Relaxed structures from a DFT study of gaseous WEtCl5; name: pentachloro(ethyl)tungsten

They can include metastable forms and fragments. An ion may have rearranged or come apart. Learned potentials proposed many of the starting structures.

The cation of WEtCl5 (2 C, 5 Cl, 5 H and 1 W atoms, charge +1, doublet), relaxed in ωB97X-D3(BJ):
13
pbc="F F F"
W 0.886 1.127 1.862
C -0.377 -1.25 -1.884
C -1 -0.363 -0.832
H 0.716 -1.134 -1.918
H -0.787 -0.954 -2.862
H -0.623 -2.308 -1.717
H -2.089 -0.473 -0.749
H -0.745 0.698 -0.941
Cl -0.396 -0.838 0.832
Cl -1.059 2.155 1.87
Cl 2.016 2.759 2.827
Cl 2.188 0.969 0.089
Cl 1.27 -0.387 3.421

The anion of WEtCl5 (2 C, 5 Cl, 5 H and 1 W atoms, charge -1, doublet), relaxed in ωB97X-D3(BJ):
13
pbc="F F F"
W 0.332 0.213 1.32
C -0.13 -0.504 -1.8
C -0.544 0.364 -0.621
H 0.94 -0.396 -2.027
H -0.706 -0.247 -2.707
H -0.317 -1.565 -1.569
H -1.636 0.356 -0.492
H -0.251 1.424 -0.782
Cl -0.707 -1.919 1.15
Cl -1.613 1.175 2.205
Cl 1.347 2.29 1.496
Cl 2.308 -0.593 0.37
Cl 0.978 -0.598 3.456

The neutral form of WEtCl4 (2 C, 4 Cl, 5 H and 1 W atoms, doublet), relaxed in ωB97X-D3(BJ):
12
pbc="F F F"
W 0.351 0.145 1.295
C -0.876 -0.177 -1.217
C 0.588 -0.026 -0.77
H -1.343 -1.069 -0.794
H -0.906 -0.279 -2.305
H -1.476 0.698 -0.955
H 1.041 0.869 -1.193
H 1.174 -0.907 -1.032
Cl -1.704 0.067 2.183
Cl 0.622 -2.141 1.377
Cl 2.257 0.396 2.452
Cl 0.271 2.422 0.96

The cation of WEtCl4 (2 C, 4 Cl, 5 H and 1 W atoms, charge +1, singlet), relaxed in ωB97X-D3(BJ):
12
pbc="F F F"
W 0.403 0.158 1.335
C -0.882 -0.186 -1.211
C 0.581 -0.025 -0.775
H -1.348 -1.085 -0.804
H -0.887 -0.287 -2.3
H -1.494 0.685 -0.968
H 1.035 0.871 -1.19
H 1.18 -0.896 -1.024
Cl -1.58 0.088 2.286
Cl 0.579 -2.06 1.245
Cl 2.185 0.415 2.569
Cl 0.228 2.321 0.836

The anion of WEtCl4 (2 C, 4 Cl, 5 H and 1 W atoms, charge -1, triplet), relaxed in ωB97X-D3(BJ):
12
pbc="F F F"
W 0.403 0.151 1.32
C -0.872 -0.185 -1.27
C 0.572 -0.022 -0.768
H -1.34 -1.076 -0.843
H -0.895 -0.286 -2.361
H -1.483 0.681 -1.003
H 1.022 0.88 -1.191
H 1.168 -0.899 -1.031
Cl -1.723 0.058 2.225
Cl 0.577 -2.24 1.453
Cl 2.387 0.413 2.444
Cl 0.186 2.523 1.025
